Relaxed structures: P63/mmc Ti2AlN(0001) on Pna21 ZnCl2(110)

8 cells of Ti2AlN(0001) on 1 of ZnCl2(110), with [11-20] along [001]; the film is strained by +1.8% and −4.3% in the plane and +0.9% along its normal. The learned potential PET-MAD placed the film on the substrate, for up to three pairs of terminations. DFT then relaxed up to 6 Å on each side of the interface, with the rest of the substrate held and the rest of the film rigid, and the same atoms of each slab alone.

The interface (16 Al, 32 Cl, 16 N, 32 Ti and 16 Zn atoms), relaxed in r2SCAN+rVV10:
112
Lattice="6.0558 0 0 0 9.8617 0 0 0 46.08" pbc="T T F"
Cl 0.958 5.271 7.059
Cl 3.789 9.799 7.974
Cl 0.655 1.963 8.49
Zn 2.788 1.631 8.926
Zn 0.223 6.138 8.87
Cl 3.953 6.219 8.955
Zn 3.128 8.181 9.542
Cl 0.863 8.257 9.543
Cl 3.725 2.979 10.384
Zn 6.024 2.904 10.469
Cl 0.714 4.959 10.845
Cl 3.776 9.14 11.524
Cl 0.689 1.441 12.049
Cl 3.781 5.75 12.841
Zn 3.016 7.853 13.244
Cl 0.743 7.794 13.293
Cl 3.771 2.264 14.002
Zn 6.044 2.226 14.068
Cl 0.743 4.319 14.524
Zn 3.016 4.357 14.458
Cl 3.771 8.65 15.233
Zn 6.044 8.591 15.281
Cl 0.754 0.832 15.685
Cl 3.781 5.104 16.464
Cl 0.754 7.229 16.924
Cl 3.781 1.639 17.703
Zn 3.016 3.742 18.107
Cl 0.743 3.683 18.156
Cl 3.771 8.015 18.865
Zn 6.044 7.976 18.931
Zn 3.016 0.246 19.32
Cl 0.743 0.207 19.386
Cl 3.771 4.539 20.095
Zn 6.044 4.48 20.144
Cl 0.754 6.583 20.547
Cl 3.728 0.672 21.445
Cl 0.95 3.519 21.944
Cl 3.528 6.907 22.554
Zn 2.226 5.068 23.15
Zn 2.989 9.074 23.051
Cl 0.728 8.987 23.306
Cl 3.945 3.591 23.445
Cl 3.877 0.234 24.922
Cl 0.865 5.516 24.957
Zn 0.748 8.535 25.532
Zn 3.955 3.423 25.65
Cl 0.892 1.912 25.858
Cl 3.922 6.803 25.871
Ti 3.91 0.206 27.494
Ti 0.902 5.11 27.5
Ti 0.88 0.213 27.68
Ti 2.397 2.658 27.695
Ti 5.444 2.658 27.702
Ti 3.92 5.141 27.684
Ti 2.409 7.591 27.661
Ti 5.409 7.595 27.68
N 3.916 1.839 28.806
N 2.395 4.327 28.801
N 5.442 4.329 28.803
N 0.888 6.769 28.77
N 3.91 6.789 28.845
N 2.412 9.255 28.776
N 5.415 9.257 28.791
N 0.891 1.854 28.857
Ti 2.41 1.033 29.972
Ti 5.421 1.035 29.975
Ti 0.889 3.523 29.983
Ti 3.916 3.506 29.988
Ti 2.389 5.976 29.967
Ti 5.444 5.975 29.967
Ti 0.89 8.431 29.976
Ti 3.913 8.457 29.97
Al 0.888 0.275 32.228
Al 3.916 0.275 32.228
Al 2.402 2.741 32.228
Al 5.43 2.741 32.228
Al 0.888 5.206 32.228
Al 3.916 5.206 32.228
Al 2.402 7.671 32.228
Al 5.43 7.671 32.228
Ti 2.403 1.076 34.446
Ti 5.431 1.076 34.446
Ti 0.889 3.541 34.446
Ti 3.917 3.541 34.446
Ti 2.403 6.007 34.446
Ti 5.431 6.007 34.446
Ti 0.889 8.472 34.446
Ti 3.917 8.472 34.446
N 0.89 1.887 35.622
N 3.918 1.887 35.622
N 2.404 4.352 35.622
N 5.432 4.352 35.622
N 0.89 6.818 35.622
N 3.918 6.818 35.622
N 2.404 9.283 35.622
N 5.432 9.283 35.622
Ti 0.892 0.233 36.801
Ti 3.92 0.233 36.801
Ti 2.406 2.699 36.801
Ti 5.434 2.699 36.801
Ti 0.892 5.164 36.801
Ti 3.92 5.164 36.801
Ti 2.406 7.63 36.801
Ti 5.434 7.63 36.801
Al 2.411 1.021 39.045
Al 5.439 1.021 39.045
Al 0.897 3.486 39.045
Al 3.925 3.486 39.045
Al 2.411 5.952 39.045
Al 5.439 5.952 39.045
Al 0.897 8.417 39.045
Al 3.925 8.417 39.045

The slab of Pna21 ZnCl2(110) alone (32 Cl and 16 Zn atoms), relaxed in r2SCAN+rVV10:
48
Lattice="6.0558 0 0 0 9.8617 0 0 0 33.6" pbc="T T F"
Cl 0.958 5.271 7.169
Cl 3.789 9.799 8.084
Cl 0.655 1.963 8.599
Zn 2.788 1.631 9.035
Zn 0.223 6.138 8.979
Cl 3.953 6.219 9.065
Zn 3.128 8.181 9.651
Cl 0.863 8.257 9.652
Cl 3.725 2.979 10.493
Zn 6.024 2.904 10.578
Cl 0.714 4.959 10.955
Cl 3.776 9.14 11.634
Cl 0.689 1.441 12.159
Cl 3.781 5.75 12.95
Cl 0.743 7.794 13.403
Zn 3.016 7.853 13.354
Cl 3.771 2.264 14.112
Zn 6.044 2.226 14.178
Cl 0.743 4.319 14.633
Zn 3.016 4.357 14.567
Cl 3.771 8.65 15.342
Zn 6.044 8.591 15.391
Cl 0.754 0.832 15.794
Cl 3.781 5.104 16.573
Cl 0.754 7.229 17.034
Cl 3.781 1.639 17.813
Zn 3.016 3.742 18.216
Cl 0.743 3.683 18.265
Cl 3.771 8.015 18.974
Zn 6.044 7.976 19.04
Zn 3.016 0.246 19.429
Cl 0.743 0.207 19.495
Cl 3.771 4.539 20.204
Zn 6.044 4.48 20.253
Cl 0.754 6.583 20.656
Cl 3.715 1.033 21.447
Cl 0.752 3.193 21.971
Cl 3.742 7.377 22.646
Zn 2.992 9.43 23.026
Cl 0.694 9.342 23.106
Zn 0.112 4.146 23.961
Cl 3.904 4.078 23.959
Cl 0.94 6.107 24.545
Zn 5.819 0.835 24.561
Zn 3.265 6.2 24.628
Cl 3.686 0.51 25
Cl 0.774 2.521 25.516
Cl 3.999 7.084 26.431

The strained slab of P63/mmc Ti2AlN(0001) alone (16 Al, 16 N and 32 Ti atoms), relaxed in r2SCAN+rVV10:
64
Lattice="6.0558 0 0 0 9.8617 0 0 0 25.6" pbc="T T F"
Ti 0.885 0.199 7.103
Ti 3.913 0.199 7.103
Ti 2.399 2.665 7.103
Ti 5.427 2.665 7.103
Ti 0.885 5.13 7.103
Ti 3.913 5.13 7.103
Ti 2.399 7.595 7.103
Ti 5.427 7.595 7.103
N 0.885 1.85 8.254
N 3.913 1.85 8.254
N 2.399 4.316 8.254
N 5.427 4.316 8.254
N 0.885 6.781 8.254
N 3.913 6.781 8.254
N 2.399 9.247 8.254
N 5.427 9.247 8.254
Ti 2.399 1.033 9.43
Ti 5.427 1.033 9.43
Ti 0.885 3.499 9.43
Ti 3.913 3.499 9.43
Ti 2.399 5.964 9.43
Ti 5.427 5.964 9.43
Ti 0.885 8.43 9.43
Ti 3.913 8.43 9.43
Al 0.885 0.259 11.68
Al 3.913 0.259 11.68
Al 2.399 2.725 11.68
Al 5.427 2.725 11.68
Al 0.885 5.19 11.68
Al 3.913 5.19 11.68
Al 2.399 7.656 11.68
Al 5.427 7.656 11.68
Ti 2.4 1.06 13.898
Ti 5.428 1.06 13.898
Ti 0.886 3.526 13.898
Ti 3.914 3.526 13.898
Ti 2.4 5.991 13.898
Ti 5.428 5.991 13.898
Ti 0.886 8.457 13.898
Ti 3.914 8.457 13.898
N 0.888 1.871 15.074
N 3.916 1.871 15.074
N 2.402 4.337 15.074
N 5.43 4.337 15.074
N 0.888 6.802 15.074
N 3.916 6.802 15.074
N 2.402 9.267 15.074
N 5.43 9.267 15.074
Ti 0.889 0.218 16.253
Ti 3.917 0.218 16.253
Ti 2.403 2.683 16.253
Ti 5.431 2.683 16.253
Ti 0.889 5.149 16.253
Ti 3.917 5.149 16.253
Ti 2.403 7.614 16.253
Ti 5.431 7.614 16.253
Al 2.409 1.005 18.497
Al 5.437 1.005 18.497
Al 0.895 3.471 18.497
Al 3.923 3.471 18.497
Al 2.409 5.936 18.497
Al 5.437 5.936 18.497
Al 0.895 8.401 18.497
Al 3.923 8.401 18.497

The interface (16 Al, 32 Cl, 16 N, 32 Ti and 16 Zn atoms), relaxed in r2SCAN+rVV10:
112
Lattice="6.0558 0 0 0 9.8617 0 0 0 44.8" pbc="T T F"
Cl 3.928 3.799 6.536
Cl 3.742 0.134 7.579
Zn 3.122 2.383 7.914
Cl 0.829 2.093 8.058
Cl 3.692 6.469 8.775
Cl 0.687 8.465 9.117
Zn 2.982 8.633 9.155
Zn 5.776 6.497 9.47
Zn 6.029 2.758 10.004
Cl 3.794 2.836 10.111
Cl 0.828 4.902 10.458
Cl 3.76 9.195 11.233
Cl 0.785 1.494 11.729
Cl 3.781 5.75 12.492
Cl 0.743 7.794 12.944
Zn 3.016 7.853 12.895
Zn 6.044 2.226 13.719
Cl 3.771 2.264 13.653
Zn 3.016 4.357 14.108
Cl 0.743 4.319 14.174
Cl 3.771 8.65 14.883
Zn 6.044 8.591 14.932
Cl 0.754 0.832 15.335
Cl 3.781 5.104 16.115
Cl 0.754 7.229 16.575
Cl 3.781 1.639 17.354
Cl 0.743 3.683 17.806
Zn 3.016 3.742 17.758
Cl 3.771 8.015 18.515
Zn 6.044 7.976 18.581
Cl 0.743 0.207 19.037
Zn 3.016 0.246 18.971
Cl 3.771 4.539 19.746
Zn 6.044 4.48 19.794
Cl 0.754 6.583 20.198
Cl 3.497 0.715 21.166
Cl 0.886 3.148 21.379
Zn 2.451 8.894 22.294
Cl 3.623 7.062 22.374
Cl 0.297 9.244 22.637
Cl 3.897 3.908 23.199
Zn 0.049 3.795 23.385
Cl 0.896 5.615 24.69
Zn 3.915 5.767 24.723
Zn 5.556 8.375 24.733
Cl 0.953 2.277 24.885
Cl 3.99 1.157 25.078
Cl 2.356 8.412 25.117
Ti 0.963 4.16 26.818
Ti 5.5 6.579 26.798
Ti 4.032 9.139 26.823
Ti 2.463 1.729 26.905
Ti 5.566 1.694 26.872
Ti 2.473 6.61 26.875
Ti 3.985 4.161 26.965
Ti 0.974 9.087 26.968
N 2.498 0.049 28.047
N 4.005 2.491 28.043
N 3.993 7.431 27.987
N 5.524 0.05 28.067
N 0.975 2.523 28.073
N 2.477 4.964 28.065
N 5.513 4.96 28.055
N 0.969 7.431 28.052
Ti 4.007 0.839 29.213
Ti 0.978 0.851 29.231
Ti 2.479 3.319 29.233
Ti 5.517 3.312 29.216
Ti 0.97 5.778 29.207
Ti 4.004 5.803 29.216
Ti 2.502 8.241 29.219
Ti 5.502 8.225 29.191
Al 2.487 1.617 31.469
Al 5.515 1.617 31.469
Al 0.973 4.082 31.469
Al 4.001 4.082 31.469
Al 2.487 6.548 31.469
Al 5.515 6.548 31.469
Al 0.973 9.013 31.469
Al 4.001 9.013 31.469
Ti 0.974 0.816 33.687
Ti 4.002 0.816 33.687
Ti 2.488 3.281 33.687
Ti 5.516 3.281 33.687
Ti 0.974 5.747 33.687
Ti 4.002 5.747 33.687
Ti 2.488 8.212 33.687
Ti 5.516 8.212 33.687
N 2.49 0.005 34.863
N 5.518 0.005 34.863
N 0.976 2.47 34.863
N 4.004 2.47 34.863
N 2.49 4.936 34.863
N 5.518 4.936 34.863
N 0.976 7.401 34.863
N 4.004 7.401 34.863
Ti 2.491 1.658 36.042
Ti 5.519 1.658 36.042
Ti 0.977 4.124 36.042
Ti 4.005 4.124 36.042
Ti 2.491 6.589 36.042
Ti 5.519 6.589 36.042
Ti 0.977 9.055 36.042
Ti 4.005 9.055 36.042
Al 0.983 0.871 38.286
Al 4.01 0.871 38.286
Al 2.497 3.336 38.286
Al 5.524 3.336 38.286
Al 0.983 5.802 38.286
Al 4.01 5.802 38.286
Al 2.497 8.267 38.286
Al 5.524 8.267 38.286
